Relaxed structures: Pm-3m PbTiO3(100) on P4/nmm CaHCl(001)

1 cell of PbTiO3(100) on 1 of CaHCl(001), with [001] along [100]; the film is strained by −3.1% and −3.1% in the plane and +2.8% along its normal. The learned potential PET-MAD placed the film on the substrate, for up to three pairs of terminations. DFT then relaxed up to 6 Å on each side of the interface, with the rest of the substrate held and the rest of the film rigid, and the same atoms of each slab alone.

The interface (6 Ca, 6 Cl, 6 H, 15 O, 5 Pb and 5 Ti atoms), relaxed in r2SCAN+rVV10:
43
Lattice="3.8077 0 0 0 3.8077 0 0 0 53.76" pbc="T T F"
Cl 1.905 0.006 7.334
Ca 0.002 1.907 8.482
H 3.806 0.002 9.791
H 1.902 1.907 9.791
Ca 1.901 0.003 11.103
Cl 0 1.904 12.162
Cl 1.904 0 14.206
Ca 0 1.904 15.265
H 0 0 16.588
H 1.904 1.904 16.588
Ca 1.904 0 17.91
Cl 0 1.904 18.97
Cl 1.904 0 21.014
Ca 3.807 1.906 22.066
H 3.804 0.004 23.381
H 1.9 1.907 23.381
Ca 1.899 0.005 24.7
Cl 3.8 1.91 25.731
O 3.806 0.005 28.319
O 1.893 1.89 28.332
Ti 3.77 1.962 28.453
Pb 1.863 0.073 30.234
O 3.795 1.909 30.336
O 3.789 0.018 32.375
O 1.882 1.907 32.374
Ti 3.782 1.95 32.399
Pb 1.88 0.029 34.375
O 3.784 1.933 34.375
O 3.784 0.029 36.395
O 1.88 1.933 36.395
Ti 3.784 1.933 36.395
Pb 1.88 0.029 38.416
O 3.784 1.933 38.416
O 3.784 0.029 40.436
O 1.88 1.933 40.436
Ti 3.784 1.933 40.436
Pb 2.022 0.035 42.422
O 3.721 1.93 42.441
O 3.65 0.026 44.518
Ti 0.058 1.938 44.515
O 1.851 1.923 44.46
Pb 2.241 0.037 46.448
O 3.676 1.933 46.433

The strained slab of Pm-3m PbTiO3(100) alone (15 O, 5 Pb and 5 Ti atoms), relaxed in r2SCAN+rVV10:
25
Lattice="3.8077 0 0 0 3.8077 0 0 0 32" pbc="T T F"
O 3.763 0.057 6.938
O 1.867 1.979 6.955
Ti 3.788 1.917 7.096
Pb 1.892 3.797 8.828
O 3.77 1.964 8.957
O 3.768 0.053 11.001
Ti 3.784 1.917 11.03
O 1.87 1.977 11.001
Pb 1.874 0.038 13
O 3.777 1.942 13
O 3.777 0.038 15.02
O 1.874 1.942 15.02
Ti 3.777 1.942 15.02
Pb 1.874 0.038 17.041
O 3.777 1.942 17.041
O 3.777 0.038 19.061
O 1.874 1.942 19.061
Ti 3.777 1.942 19.061
Pb 2.016 0.044 21.047
O 3.715 1.94 21.067
O 3.643 0.036 23.143
Ti 0.051 1.948 23.14
O 1.845 1.933 23.085
Pb 2.235 0.047 25.074
O 3.67 1.942 25.058

The interface (6 Ca, 6 Cl, 6 H, 15 O, 5 Pb and 5 Ti atoms), relaxed in r2SCAN+rVV10:
43
Lattice="3.8077 0 0 0 3.8077 0 0 0 53.76" pbc="T T F"
Cl 1.905 0.006 6.968
Ca 0.002 1.907 8.116
H 3.806 0.002 9.425
H 1.902 1.907 9.425
Ca 1.901 0.003 10.737
Cl 0 1.904 11.796
Cl 1.904 0 13.84
Ca 0 1.904 14.899
H 0 0 16.222
H 1.904 1.904 16.222
Ca 1.904 0 17.544
Cl 0 1.904 18.604
Cl 1.904 0 20.647
Ca 0 1.901 21.701
H 1.904 1.899 23.01
H 0 3.802 23.01
Ca 1.904 3.802 24.314
Cl 0 1.885 25.415
O 1.877 0.776 28.692
Pb 3.8 2.267 28.718
Ti 1.885 0.6 30.621
O 3.782 0.782 30.63
O 1.871 2.598 30.667
O 1.877 0.714 32.698
Pb 3.795 2.458 32.722
Ti 1.881 0.662 34.703
O 3.785 0.662 34.703
O 1.881 2.566 34.703
O 1.881 0.662 36.723
Pb 3.785 2.566 36.723
Ti 1.881 0.662 38.744
O 3.785 0.662 38.744
O 1.881 2.566 38.744
O 1.881 0.662 40.764
Pb 3.785 2.566 40.764
Ti 1.873 0.658 42.725
O 3.79 0.666 42.758
O 1.892 2.567 42.756
O 1.887 0.663 44.794
Pb 3.771 2.563 44.911
Ti 1.872 0.663 46.651
O 3.792 0.66 46.817
O 1.893 2.564 46.819

The strained slab of Pm-3m PbTiO3(100) alone (15 O, 5 Pb and 5 Ti atoms), relaxed in r2SCAN+rVV10:
25
Lattice="3.8077 0 0 0 3.8077 0 0 0 32" pbc="T T F"
O 1.88 0.762 6.944
Pb 3.789 2.207 6.926
Ti 1.882 0.588 8.867
O 3.783 0.795 8.861
O 1.876 2.594 8.913
O 1.879 0.711 10.942
Pb 3.789 2.449 10.965
Ti 1.881 0.66 12.948
O 3.785 0.66 12.948
O 1.881 2.564 12.948
O 1.881 0.66 14.968
Pb 3.785 2.564 14.968
Ti 1.881 0.66 16.989
O 3.785 0.66 16.989
O 1.881 2.564 16.989
O 1.881 0.66 19.009
Pb 3.785 2.564 19.009
Ti 1.873 0.657 20.97
O 3.791 0.664 21.003
O 1.892 2.566 21.001
O 1.887 0.662 23.039
Pb 3.771 2.561 23.156
Ti 1.872 0.662 24.896
O 3.792 0.659 25.062
O 1.894 2.562 25.064
